Relaxed structures from a DFT study of interstitial Cr in SiC (P63mc)

They can include metastable forms and reference structures, such as a clean host or a free molecule. Learned potentials proposed many of the starting structures, and made any amorphous part.

A periodic cell (C48CrSi48, charge +4, net moment 4 μB), relaxed in HSE06:
97
Lattice="0 0 10.0772 9.2335 5.3309 0 0 10.6619 0" pbc="T T T"
Si 3.077 5.323 0.007
Si 6.154 5.33 0.007
Si 4.61 7.99 0.007
Si 6.152 10.661 0.007
Si 9.227 10.654 0.007
Si 7.696 13.322 0.007
C 1.531 7.871 1.844
C 7.582 8.05 1.844
C 4.71 13.379 1.844
C 1.529 2.628 1.935
C 3.075 5.3 1.894
C 6.166 5.341 1.894
C 4.584 7.995 1.893
C 9.218 10.631 1.893
C 0.018 10.671 1.936
C 3.043 10.669 1.935
C 6.13 10.673 1.894
C 7.71 13.329 1.894
Si 9.036 7.212 2.41
Si 1.532 9.55 2.411
Si 3.256 12.54 2.412
Si 1.531 4.45 2.549
Si 4.634 4.469 2.528
Si 3.087 7.063 2.527
Si 6.106 7.107 2.528
Si 4.621 9.76 2.549
Si 7.662 9.801 2.527
Si 6.189 12.438 2.528
Si 9.209 12.394 2.527
Si 7.676 15.093 2.549
Cr 1.528 0.881 3.378
C 0 1.765 4.399
C 4.599 4.431 4.415
C 1.528 4.463 4.428
C 3.068 7.11 4.415
C 6.152 7.096 4.415
C 1.53 9.777 4.399
C 4.632 9.752 4.429
C 7.692 9.763 4.415
C 3.058 12.425 4.401
C 6.138 12.428 4.414
C 9.223 12.44 4.415
C 7.66 15.083 4.428
Si 4.623 2.668 5.053
Si 1.527 2.756 5.116
Si 3.074 5.337 5.054
Si 6.128 5.324 5.054
Si 1.528 7.967 5.052
Si 4.612 7.973 5.054
Si 7.665 7.999 5.052
Si 3.152 10.604 5.117
Si 6.16 10.655 5.054
Si 9.212 10.668 5.054
Si 7.676 13.306 5.054
Si 9.139 15.936 5.116
C 3.074 5.322 6.932
C 6.147 5.327 6.932
C 1.531 7.993 6.93
C 4.607 7.987 6.932
C 7.689 7.988 6.929
C 6.149 10.659 6.932
C 9.222 10.654 6.932
C 4.605 13.318 6.929
C 7.689 13.319 6.932
C 1.53 2.66 6.958
C 3.071 10.653 6.958
C 9.223 15.985 6.958
Si 6.149 3.549 7.56
Si 3.071 3.553 7.577
Si 1.524 6.202 7.558
Si 4.603 6.21 7.574
Si 7.671 6.214 7.577
Si 3.068 8.864 7.577
Si 6.135 8.88 7.559
Si 9.211 8.885 7.577
Si 1.526 11.542 7.574
Si 4.615 11.543 7.577
Si 7.68 11.541 7.574
Si 9.218 14.197 7.577
C 1.531 6.191 9.44
C 6.128 8.889 9.441
C 6.166 14.219 9.44
C 3.072 3.542 9.468
C 4.608 6.211 9.461
C 7.689 6.218 9.468
C 3.064 8.878 9.468
C 9.223 8.873 9.468
C 1.532 11.544 9.462
C 4.606 11.548 9.468
C 7.686 11.544 9.461
C 9.231 14.21 9.468
Si 1.536 7.956 10.039
Si 7.661 8.01 10.039
Si 4.642 13.339 10.04
Si 1.534 2.652 10.069
Si 0.004 10.662 10.07
Si 3.067 10.66 10.07

A periodic cell (C48CrSi48, charge -1, net moment 1 μB), relaxed in HSE06:
97
Lattice="0 0 10.0772 9.2335 5.3309 0 0 10.6619 0" pbc="T T T"
Si 4.628 2.673 0.008
Si 6.177 5.343 0.006
Si 1.553 8 0.006
Si 4.64 8.007 0.006
Si 7.712 8.004 0.003
Si 0.015 10.654 0.01
Si 3.088 10.658 0.011
Si 6.156 10.677 0.015
Si 7.695 13.338 0.016
C 1.556 2.656 1.874
C 0.018 5.335 1.893
C 3.113 5.346 1.866
C 6.181 5.34 1.892
C 1.551 8 1.895
C 4.639 8.009 1.893
C 7.709 8.004 1.893
C 0.013 10.657 1.895
C 3.094 10.658 1.897
C 6.163 10.669 1.899
C 4.633 13.331 1.894
C 7.705 13.337 1.902
Si 0.011 1.774 2.513
Si 1.579 4.441 2.477
Si 4.643 4.45 2.515
Si 0.009 7.112 2.528
Si 3.099 7.12 2.514
Si 6.172 7.115 2.531
Si 1.552 9.774 2.531
Si 4.631 9.779 2.536
Si 7.704 9.781 2.523
Si 3.093 12.435 2.519
Si 6.167 12.445 2.533
Si 7.709 15.109 2.536
C 1.689 4.44 4.31
C 4.689 4.453 4.403
C 6.181 7.124 4.422
C 9.216 7.067 4.398
C 3.12 7.163 4.402
C 1.548 9.764 4.423
C 4.627 9.784 4.426
C 7.652 9.781 4.408
C 3.1 12.405 4.407
C 6.157 12.45 4.425
C 9.217 12.471 4.416
C 7.709 15.109 4.426
Si 4.615 2.679 5.043
Si 3.227 5.422 5.016
Si 1.551 7.981 5.05
Si 1.524 2.51 5.054
Si 6.198 5.35 5.052
Si 4.654 8.023 5.053
Si 7.729 8.016 5.054
Si 0.011 10.64 5.056
Si 3.088 10.645 5.054
Si 6.141 10.682 5.059
Si 9.063 10.749 5.114
Si 7.686 13.346 5.059
Cr 1.512 4.452 6.114
C 6.182 5.347 6.937
C 1.55 8.021 6.929
C 4.644 8.017 6.938
C 7.685 7.99 6.935
C 0.009 10.647 6.941
C 3.082 10.65 6.939
C 6.144 10.681 6.944
C 4.64 13.326 6.925
C 7.682 13.345 6.944
C 1.574 2.563 6.999
C 3.189 5.376 6.964
C 9.135 10.742 7.035
Si 3.132 3.538 7.591
Si 6.162 3.578 7.561
Si 4.652 6.241 7.571
Si 7.718 6.219 7.566
Si 1.545 6.271 7.576
Si 3.1 8.884 7.562
Si 6.168 8.908 7.568
Si 9.2 8.874 7.562
Si 1.548 11.529 7.583
Si 4.607 11.553 7.562
Si 7.668 11.577 7.6
Si 9.231 14.209 7.566
C 0.013 3.558 9.459
C 3.095 3.564 9.47
C 6.162 3.568 9.461
C 1.559 6.228 9.465
C 4.657 6.242 9.463
C 7.719 6.225 9.463
C 0.008 8.879 9.463
C 3.096 8.884 9.461
C 6.175 8.902 9.465
C 1.551 11.525 9.474
C 4.617 11.56 9.46
C 7.679 11.573 9.49
Si 1.553 2.655 10.06
Si 0.005 5.342 10.067
Si 3.111 5.349 10.061

A periodic cell (C48CrSi48, charge +3, net moment 3 μB), relaxed in DD-RSH-CAM:
97
Lattice="0 0 10.0772 9.2335 5.3309 0 0 10.6619 0" pbc="T T T"
C 4.722 2.726 1.835
C 1.537 7.872 1.836
C 7.586 8.057 1.837
C 0.026 0.015 1.93
C 1.537 2.632 1.93
C 3.083 5.306 1.888
C 6.174 5.347 1.888
C 4.59 8.002 1.887
C 9.226 10.636 1.887
C 3.049 10.677 1.93
C 6.137 10.679 1.888
C 7.718 13.334 1.888
Si 3.269 1.888 2.403
Si 9.037 7.218 2.404
Si 1.536 9.549 2.404
Si 7.683 4.436 2.542
Si 1.537 4.452 2.542
Si 4.64 4.476 2.521
Si 3.093 7.067 2.521
Si 6.11 7.111 2.522
Si 4.624 9.767 2.542
Si 7.667 9.807 2.521
Si 6.196 12.442 2.521
Si 9.213 12.397 2.522
Cr 1.537 0.888 3.372
C 0.003 1.774 4.395
C 3.072 1.773 4.397
C 4.609 4.439 4.41
C 7.669 4.428 4.424
C 1.538 4.469 4.425
C 3.078 7.115 4.411
C 6.158 7.102 4.411
C 1.538 9.778 4.395
C 4.64 9.758 4.424
C 7.7 9.77 4.411
C 6.148 12.433 4.41
C 9.231 12.444 4.411
Si 4.638 2.678 5.051
Si 1.538 2.759 5.11
Si 3.085 5.342 5.052
Si 6.141 5.331 5.052
Si 9.15 5.282 5.11
Si 1.537 7.97 5.051
Si 4.622 7.982 5.052
Si 7.671 8.008 5.051
Si 3.159 10.614 5.109
Si 6.169 10.662 5.052
Si 9.224 10.672 5.052
Si 7.688 13.313 5.052
C 4.612 2.662 6.928
C 3.082 5.329 6.93
C 6.154 5.334 6.93
C 1.538 8 6.928
C 4.614 7.993 6.93
C 7.698 7.993 6.927
C 6.157 10.665 6.93
C 9.229 10.66 6.93
C 7.696 13.323 6.93
C 1.538 2.667 6.951
C 9.231 5.329 6.951
C 3.079 10.66 6.951
Si 6.165 3.558 7.55
Si 1.539 6.208 7.55
Si 6.147 8.889 7.55
Si 1.539 0.888 7.562
Si 3.086 3.562 7.568
Si 4.617 6.219 7.566
Si 7.683 6.221 7.568
Si 3.082 8.873 7.568
Si 9.226 8.893 7.568
Si 7.695 11.55 7.566
Si 4.628 11.552 7.568
Si 9.23 14.204 7.568
C 6.174 3.564 9.436
C 1.54 6.199 9.437
C 6.139 8.895 9.437
C 1.54 0.888 9.453
C -0.001 3.549 9.464
C 3.08 3.549 9.464
C 4.618 6.219 9.459
C 7.699 6.223 9.464
C 0.006 8.886 9.464
C 3.074 8.886 9.464
C 4.614 11.554 9.464
C 7.695 11.55 9.459
Si 4.645 2.682 10.025
Si 1.539 7.963 10.025
Si 7.665 8.013 10.025
Si 0.008 0.004 10.058
Si 1.539 2.656 10.058
Si 3.08 5.328 10.071
Si 6.156 5.333 10.071
Si 4.613 7.995 10.071
Si 3.07 10.666 10.059
Si 6.155 10.665 10.071
Si 9.231 10.659 10.071
Si 7.697 13.326 10.071

A periodic cell (C48CrSi48, charge +2, net moment 2 μB), relaxed in DD-RSH-CAM:
97
Lattice="0 0 10.0772 9.2335 5.3309 0 0 10.6619 0" pbc="T T T"
C 4.701 2.714 1.843
C 1.534 7.879 1.842
C 7.59 8.051 1.842
C 0.025 0.015 1.929
C 1.526 2.655 1.915
C 3.082 5.308 1.888
C 6.17 5.342 1.888
C 4.594 7.995 1.888
C 9.222 10.643 1.888
C 3.064 10.655 1.914
C 6.139 10.677 1.888
C 7.712 13.334 1.888
Si 9.052 7.232 2.438
Si 1.557 9.556 2.438
Si 3.24 12.531 2.43
Si 7.691 4.441 2.537
Si 1.532 4.45 2.536
Si 4.636 4.467 2.522
Si 3.09 7.068 2.522
Si 6.112 7.107 2.523
Si 4.621 9.764 2.536
Si 7.666 9.805 2.522
Si 6.187 12.443 2.522
Si 9.211 12.402 2.523
Cr 1.554 0.896 3.301
C 3.082 1.779 4.419
C 4.614 4.439 4.412
C 7.68 4.434 4.421
C 1.539 4.464 4.422
C 3.077 7.108 4.413
C 6.155 7.105 4.413
C 9.219 7.118 4.414
C 1.541 9.756 4.415
C 4.636 9.762 4.422
C 7.694 9.773 4.413
C 6.151 12.438 4.412
C 9.231 12.44 4.413
Si 4.631 2.673 5.05
Si 3.086 5.337 5.048
Si 6.148 5.332 5.048
Si 1.538 7.977 5.05
Si 4.619 7.985 5.048
Si 7.678 8.005 5.05
Si 6.166 10.665 5.048
Si 9.225 10.669 5.048
Si 7.692 13.32 5.048
Si 1.533 2.739 5.094
Si 9.182 5.301 5.08
Si 3.14 10.619 5.095
C 0 -0.001 6.941
C 1.537 2.668 6.948
C 4.616 2.664 6.93
C 3.081 5.328 6.928
C 6.156 5.333 6.929
C 1.538 7.996 6.931
C 4.613 7.993 6.929
C 7.694 7.996 6.93
C 3.08 10.658 6.948
C 6.156 10.665 6.928
C 9.229 10.66 6.929
C 7.697 13.326 6.929
Si 1.538 0.887 7.562
Si 3.084 3.559 7.566
Si 6.164 3.558 7.552
Si 1.539 6.209 7.551
Si 4.618 6.218 7.563
Si 7.69 6.22 7.565
Si 3.08 8.874 7.567
Si 6.147 8.889 7.551
Si 9.226 8.891 7.567
Si 4.625 11.552 7.566
Si 7.695 11.551 7.563
Si 9.232 14.21 7.565
C 6.171 3.562 9.44
C 1.539 6.2 9.439
C 6.14 8.894 9.439
C 1.542 0.89 9.456
C 3.08 3.551 9.46
C 4.618 6.219 9.457
C 7.7 6.222 9.463
C 0.005 8.888 9.463
C 3.074 8.884 9.461
C 9.231 8.882 9.461
C 4.616 11.553 9.46
C 7.695 11.551 9.457
Si 4.639 2.678 10.034
Si 1.538 7.967 10.033
Si 7.668 8.01 10.033
Si 0.01 0.006 10.074
Si 1.538 2.66 10.067
Si 3.08 5.327 10.072
Si 6.157 5.333 10.073
Si 4.612 7.994 10.073
Si 3.074 10.663 10.067
Si 6.154 10.665 10.072
Si 9.229 10.659 10.073
Si 7.697 13.327 10.073

A periodic cell (C48CrSi48, charge +1, net moment 1 μB), relaxed in DD-RSH-CAM:
97
Lattice="0 0 10.0772 9.2335 5.3309 0 0 10.6619 0" pbc="T T T"
Si 0.004 0.002 -0.001
Si 1.538 2.66 -0.001
Si 3.074 10.663 -0.001
C 1.537 2.67 1.906
C 4.696 2.711 1.851
C 3.083 5.317 1.888
C 6.163 5.341 1.888
C 9.229 5.328 1.905
C 1.537 7.904 1.851
C 4.602 7.996 1.888
C 7.613 8.041 1.852
C 9.226 10.649 1.888
C 3.081 10.658 1.906
C 6.146 10.672 1.888
C 7.708 13.329 1.888
Si 3.227 1.863 2.452
Si 1.536 4.446 2.529
Si 7.688 4.439 2.529
Si 4.632 4.466 2.522
Si 3.088 7.079 2.522
Si 6.122 7.109 2.522
Si 9.08 7.194 2.453
Si 1.537 9.598 2.454
Si 4.619 9.769 2.529
Si 7.674 9.797 2.522
Si 6.184 12.44 2.522
Si 9.218 12.41 2.522
Cr 1.537 0.888 3.283
C 3.102 1.791 4.44
C 4.617 4.442 4.414
C 7.68 4.434 4.417
C 1.538 4.456 4.417
C 3.076 7.105 4.414
C 6.152 7.108 4.414
C 9.205 7.122 4.438
C 1.537 9.742 4.438
C 4.628 9.765 4.417
C 7.691 9.773 4.414
C 6.155 12.439 4.414
C 9.232 12.436 4.414
Si 3.083 5.333 5.043
Si 6.15 5.334 5.043
Si 1.538 7.983 5.049
Si 4.615 7.99 5.043
Si 7.683 8.002 5.049
Si 6.16 10.665 5.043
Si 9.227 10.663 5.043
Si 7.694 13.32 5.043
Si 1.538 2.713 5.072
Si 4.627 2.671 5.05
Si 9.191 5.306 5.071
Si 3.12 10.637 5.072
C 1.538 2.668 6.942
C 4.62 2.667 6.933
C 3.081 5.327 6.927
C 6.156 5.334 6.927
C 9.231 5.329 6.942
C 1.538 7.991 6.933
C 4.612 7.994 6.927
C 7.69 7.998 6.933
C 3.08 10.659 6.942
C 6.154 10.665 6.927
C 9.23 10.658 6.927
C 7.698 13.325 6.927
Si 1.54 0.888 7.562
Si 3.083 3.556 7.564
Si 6.164 3.558 7.553
Si 1.539 6.209 7.553
Si 4.617 6.219 7.56
Si 7.691 6.222 7.563
Si 0.001 8.879 7.563
Si 3.078 8.879 7.564
Si 6.147 8.889 7.553
Si 9.229 8.887 7.564
Si 7.695 11.55 7.56
Si 4.622 11.552 7.564
C 6.171 3.562 9.442
C 1.54 6.203 9.443
C 6.142 8.893 9.443
C 1.54 0.888 9.458
C 3.081 3.552 9.458
C 4.617 6.219 9.455
C 7.696 6.222 9.458
C 0.004 8.884 9.458
C 3.075 8.884 9.458
C 9.232 8.882 9.458
C 4.617 11.553 9.458
C 7.695 11.55 9.455
Si 4.636 2.676 10.042
Si 1.538 7.973 10.043
Si 7.674 8.007 10.043
Si 3.08 5.327 10.075
Si 6.157 5.334 10.074
Si 4.612 7.995 10.075
Si 6.154 10.665 10.075
Si 9.23 10.658 10.075
Si 7.698 13.326 10.074

A periodic cell (C48CrSi48), relaxed in DD-RSH-CAM:
97
Lattice="0 0 10.0772 9.2335 5.3309 0 0 10.6619 0" pbc="T T T"
Si 0.009 0.004 0.03
Si 1.539 2.657 0.031
Si 3.08 5.324 0.011
Si 6.16 5.336 0.01
Si 4.611 7.997 0.011
Si 3.071 10.665 0.031
Si 6.152 10.666 0.011
Si 9.231 10.655 0.011
Si 7.701 13.328 0.01
C 1.538 2.666 1.934
C 4.69 2.708 1.858
C 3.083 5.317 1.901
C 6.164 5.341 1.9
C 9.232 5.33 1.931
C 1.537 7.91 1.858
C 4.602 7.996 1.9
C 7.619 8.037 1.858
C 9.226 10.649 1.901
C 3.079 10.66 1.934
C 6.147 10.673 1.901
C 7.708 13.329 1.9
Si 3.225 1.861 2.511
Si 1.536 4.44 2.544
Si 7.695 4.443 2.543
Si 4.633 4.463 2.534
Si 3.084 7.081 2.534
Si 6.126 7.112 2.534
Si 9.085 7.192 2.506
Si 1.538 9.602 2.506
Si 4.614 9.772 2.545
Si 7.674 9.792 2.534
Si 6.181 12.443 2.534
Si 9.222 12.411 2.534
Cr 1.537 0.887 3.331
C 3.147 1.816 4.449
C 4.627 4.447 4.427
C 7.689 4.438 4.43
C 1.539 4.45 4.43
C 0.002 7.096 4.427
C 3.077 7.096 4.427
C 6.147 7.114 4.427
C 9.165 7.149 4.446
C 1.541 9.693 4.446
C 4.624 9.769 4.43
C 7.684 9.778 4.427
C 6.165 12.445 4.427
Si 1.54 2.681 5.054
Si 4.635 2.675 5.063
Si 3.085 5.325 5.051
Si 6.16 5.339 5.051
Si 9.222 5.324 5.052
Si 1.54 7.977 5.06
Si 4.609 7.994 5.051
Si 7.679 8.006 5.06
Si 3.093 10.654 5.054
Si 6.154 10.67 5.051
Si 9.228 10.655 5.051
Si 7.704 13.325 5.051
C 1.54 2.661 6.94
C 3.083 5.324 6.938
C 6.16 5.337 6.938
C 1.54 7.982 6.949
C 4.61 7.995 6.938
C 7.683 8.004 6.949
C 0.007 10.665 6.938
C 3.075 10.664 6.94
C 6.153 10.668 6.938
C 9.23 10.655 6.938
C 7.703 13.327 6.938
C 4.63 13.334 6.951
Si 3.082 3.551 7.57
Si 1.541 6.205 7.566
Si 4.619 6.219 7.57
Si 7.699 6.223 7.569
Si 0.006 8.884 7.569
Si 3.076 8.884 7.57
Si 6.145 8.892 7.566
Si 9.232 8.881 7.57
Si 1.542 11.551 7.571
Si 4.617 11.554 7.57
Si 7.696 11.55 7.57
Si 6.17 14.223 7.566
C 0.002 3.549 9.469
C 3.079 3.55 9.469
C 6.173 3.563 9.455
C 1.54 6.2 9.455
C 4.618 6.219 9.466
C 7.701 6.221 9.467
C 0.005 8.888 9.467
C 3.075 8.887 9.469
C 6.141 8.894 9.455
C 1.541 11.55 9.473
C 4.614 11.552 9.469
C 7.696 11.55 9.466
Si 4.635 2.676 10.057
Si 1.539 7.974 10.057
Si 7.676 8.006 10.057

A periodic cell (C48CrSi48, charge -1, net moment 3 μB), relaxed in DD-RSH-CAM:
97
Lattice="0 0 10.0772 9.2335 5.3309 0 0 10.6619 0" pbc="T T T"
Si 6.175 5.342 0.004
Si 1.549 8.012 0.016
Si 4.637 8.007 0.004
Si 7.703 8.001 0.01
Si 0.013 10.658 0.007
Si 3.089 10.659 0.008
Si 6.159 10.673 0.009
Si 4.637 13.327 0.016
Si 7.697 13.338 0.009
C 1.552 2.661 1.884
C 0.004 5.342 1.885
C 3.103 5.344 1.883
C 6.176 5.341 1.89
C 1.551 8.01 1.896
C 4.636 8.007 1.891
C 7.703 8 1.893
C 0.012 10.662 1.893
C 3.092 10.661 1.895
C 6.163 10.669 1.894
C 4.637 13.328 1.895
C 7.703 13.338 1.897
Si 0.006 1.777 2.516
Si 1.553 4.448 2.493
Si 4.642 4.444 2.512
Si 0.01 7.121 2.521
Si 3.094 7.125 2.512
Si 6.169 7.114 2.534
Si 1.55 9.781 2.535
Si 4.631 9.78 2.533
Si 7.699 9.777 2.519
Si 3.096 12.438 2.519
Si 6.17 12.442 2.536
Si 7.708 15.111 2.533
C 1.589 4.454 4.324
C 4.679 4.441 4.397
C 0.001 7.144 4.408
C 6.178 7.119 4.426
C 9.225 7.085 4.4
C 3.109 7.155 4.397
C 1.551 9.775 4.426
C 4.632 9.781 4.423
C 7.672 9.774 4.403
C 3.114 12.417 4.405
C 6.167 12.445 4.426
C 7.712 15.111 4.423
Si 1.544 2.556 5.005
Si 4.628 2.674 5.049
Si 3.204 5.399 4.962
Si 9.139 10.718 5.024
Si 6.191 5.343 5.051
Si 1.554 7.993 5.051
Si 4.646 8.016 5.051
Si 7.729 8.014 5.055
Si 0.015 10.654 5.054
Si 3.094 10.653 5.055
Si 6.158 10.676 5.056
Si 7.697 13.341 5.056
Cr 1.57 4.459 6.285
C 6.178 5.34 6.936
C 3.18 5.382 6.932
C 1.548 8.032 6.933
C 4.635 8.011 6.936
C 7.684 7.99 6.939
C 3.092 10.648 6.938
C 0.003 10.653 6.938
C 6.147 10.668 6.939
C 4.656 13.315 6.932
C 7.69 13.349 6.939
C 1.566 2.552 6.968
C 9.138 10.742 6.979
Si 3.152 3.489 7.636
Si 6.17 3.572 7.559
Si 4.657 6.241 7.563
Si 7.714 6.22 7.564
Si 1.509 6.307 7.633
Si 3.099 8.887 7.56
Si 6.166 8.9 7.564
Si 9.192 8.87 7.599
Si 1.551 11.516 7.57
Si 4.617 11.546 7.561
Si 7.668 11.579 7.573
Si 9.232 14.218 7.563
C 0.006 3.557 9.478
C 3.1 3.556 9.494
C 6.163 3.568 9.459
C 1.552 6.236 9.493
C 4.646 6.236 9.46
C 7.715 6.226 9.46
C 0.008 8.884 9.46
C 3.094 8.884 9.459
C 6.172 8.898 9.46
C 1.552 11.532 9.466
C 4.62 11.557 9.459
C 7.683 11.571 9.47
Si 1.549 2.655 10.075
Si 3.103 5.345 10.076
Si 9.229 10.675 10.075

A periodic cell (C48CrSi48, charge -2, net moment 2 μB), relaxed in DD-RSH-CAM:
97
Lattice="0 0 10.0772 9.2335 5.3309 0 0 10.6619 0" pbc="T T T"
C 1.536 2.677 1.871
C 4.617 2.678 1.869
C 3.075 5.33 1.869
C 6.146 5.339 1.868
C 9.22 5.342 1.852
C 1.534 7.99 1.853
C 4.618 7.999 1.87
C 7.687 8.006 1.867
C 3.083 10.673 1.853
C 6.158 10.67 1.869
C 9.225 10.661 1.869
C 7.684 13.33 1.871
Si 3.077 1.787 2.497
Si 1.533 4.449 2.51
Si 7.685 4.448 2.495
Si 4.613 4.45 2.512
Si 3.076 7.109 2.496
Si 6.152 7.114 2.511
Si 9.227 7.118 2.497
Si 1.534 9.779 2.47
Si 4.619 9.779 2.496
Si 7.689 9.777 2.512
Si 6.15 12.445 2.514
Si 9.225 12.44 2.496
C 1.553 9.791 4.296
C 3.098 1.816 4.381
C 1.537 4.442 4.399
C 7.657 4.449 4.379
C 4.616 4.452 4.4
C 3.096 7.083 4.378
C 6.148 7.119 4.4
C 9.215 7.149 4.378
C 4.653 9.783 4.38
C 7.694 9.781 4.4
C 9.213 12.414 4.379
C 6.165 12.453 4.402
Si 1.539 2.651 5.032
Si 4.631 2.685 5.029
Si 0 5.322 5.032
Si 3.078 5.324 5.031
Si 6.142 5.348 5.032
Si 9.136 5.392 4.997
Si 1.535 7.893 4.999
Si 4.597 8.015 5.03
Si 7.682 8.011 5.03
Si 3.157 10.716 4.987
Si 6.172 10.677 5.029
Si 7.719 13.349 5.035
Cr 1.529 9.775 6.249
C 1.536 2.704 6.907
C 4.629 2.686 6.912
C 3.08 5.316 6.913
C 6.133 5.343 6.915
C 4.642 7.987 6.903
C 7.675 8.016 6.912
C 9.225 10.648 6.915
C 6.172 10.674 6.911
C 7.66 13.315 6.916
C 9.127 5.391 6.961
C 1.531 7.885 6.96
C 3.174 10.726 6.954
Si 3.086 3.549 7.531
Si 6.152 3.573 7.534
Si 1.539 6.192 7.545
Si 4.6 6.223 7.532
Si 7.665 6.244 7.544
Si 6.148 8.906 7.53
Si 9.22 8.88 7.532
Si 7.702 11.548 7.534
Si 4.639 11.57 7.547
Si 1.544 0.968 7.57
Si 3.143 8.858 7.57
Si 9.167 14.185 7.571
C 3.077 3.55 9.433
C 6.153 3.566 9.435
C 1.533 6.196 9.443
C 4.601 6.226 9.434
C 7.665 6.238 9.442
C 6.144 8.898 9.432
C 9.225 8.88 9.434
C 4.632 11.568 9.443
C 7.697 11.554 9.436
C 1.533 0.9 9.452
C 3.077 8.885 9.451
C 9.217 14.214 9.453
Si 9.214 5.342 10.038
Si 1.532 7.986 10.039
Si 3.083 10.673 10.041
Si 1.534 2.671 10.063
Si 4.618 2.673 10.059
Si 3.069 5.326 10.058
Si 6.142 5.343 10.058
Si 4.611 8.002 10.062
Si 7.679 8.004 10.056
Si 6.155 10.671 10.058
Si 9.229 10.655 10.059
Si 7.686 13.33 10.064

A periodic cell (C48CrSi48, charge +4, net moment 2 μB), relaxed in DD-RSH-CAM:
97
Lattice="0 0 10.0772 9.2335 5.3309 0 0 10.6619 0" pbc="T T T"
C 4.724 2.728 1.836
C 1.539 7.871 1.836
C 7.587 8.059 1.836
C 0.032 0.018 1.929
C 1.539 2.629 1.93
C 3.083 5.305 1.886
C 6.177 5.347 1.885
C 4.591 8.003 1.885
C 9.227 10.636 1.885
C 3.046 10.679 1.929
C 6.136 10.679 1.886
C 7.719 13.337 1.886
Si 3.275 1.891 2.412
Si 9.035 7.221 2.413
Si 1.538 9.545 2.413
Si 7.689 4.439 2.542
Si 1.539 4.452 2.542
Si 4.643 4.479 2.52
Si 3.097 7.068 2.52
Si 6.111 7.112 2.52
Si 4.625 9.768 2.542
Si 7.669 9.81 2.52
Si 6.2 12.443 2.52
Si 9.215 12.398 2.52
Cr 1.541 0.889 3.366
C 0.001 1.774 4.398
C 3.076 1.775 4.399
C 4.611 4.441 4.406
C 7.672 4.429 4.421
C 1.538 4.468 4.422
C 3.08 7.112 4.408
C 6.157 7.102 4.407
C 1.538 9.775 4.399
C 4.639 9.759 4.422
C 7.699 9.773 4.407
C 6.152 12.434 4.406
C 9.23 12.443 4.407
Si 4.638 2.678 5.048
Si 3.083 5.34 5.048
Si 6.141 5.33 5.049
Si 1.537 7.968 5.047
Si 4.62 7.982 5.049
Si 7.669 8.009 5.047
Si 6.166 10.662 5.048
Si 9.223 10.671 5.049
Si 7.687 13.316 5.049
Si 1.536 2.759 5.109
Si 9.152 5.283 5.11
Si 3.158 10.611 5.11
C 3.084 5.329 6.927
C 6.156 5.335 6.926
C 1.54 7.998 6.926
C 4.615 7.992 6.927
C 7.697 7.995 6.925
C 6.158 10.667 6.926
C 9.23 10.66 6.927
C 4.616 13.325 6.925
C 7.7 13.324 6.926
C 1.539 2.666 6.951
C 9.232 5.329 6.952
C 3.08 10.66 6.952
Si 1.534 0.885 7.568
Si 3.079 3.559 7.572
Si 6.158 3.556 7.554
Si 1.532 6.206 7.553
Si 4.61 6.216 7.569
Si 7.68 6.22 7.571
Si 3.076 8.87 7.571
Si 6.141 8.886 7.553
Si 9.219 8.89 7.57
Si 4.622 11.548 7.572
Si 7.687 11.547 7.569
Si 9.226 14.204 7.571
C 6.172 3.563 9.433
C 1.537 6.197 9.434
C 6.136 8.894 9.435
C 1.538 0.888 9.455
C 3.078 3.547 9.462
C 4.615 6.217 9.455
C 7.697 6.223 9.462
C 0.004 8.885 9.462
C 3.07 8.884 9.462
C 9.23 8.878 9.461
C 7.692 11.55 9.455
C 4.611 11.554 9.462
Si 1.542 7.961 10.031
Si 7.667 8.015 10.031
Si 4.649 13.345 10.032
Si 0.011 0.005 10.064
Si 1.54 2.657 10.065
Si 0 5.329 10.075
Si 3.084 5.329 10.076
Si 6.161 5.337 10.076
Si 4.616 7.996 10.075
Si 3.072 10.666 10.064
Si 6.158 10.667 10.076
Si 7.703 13.327 10.076
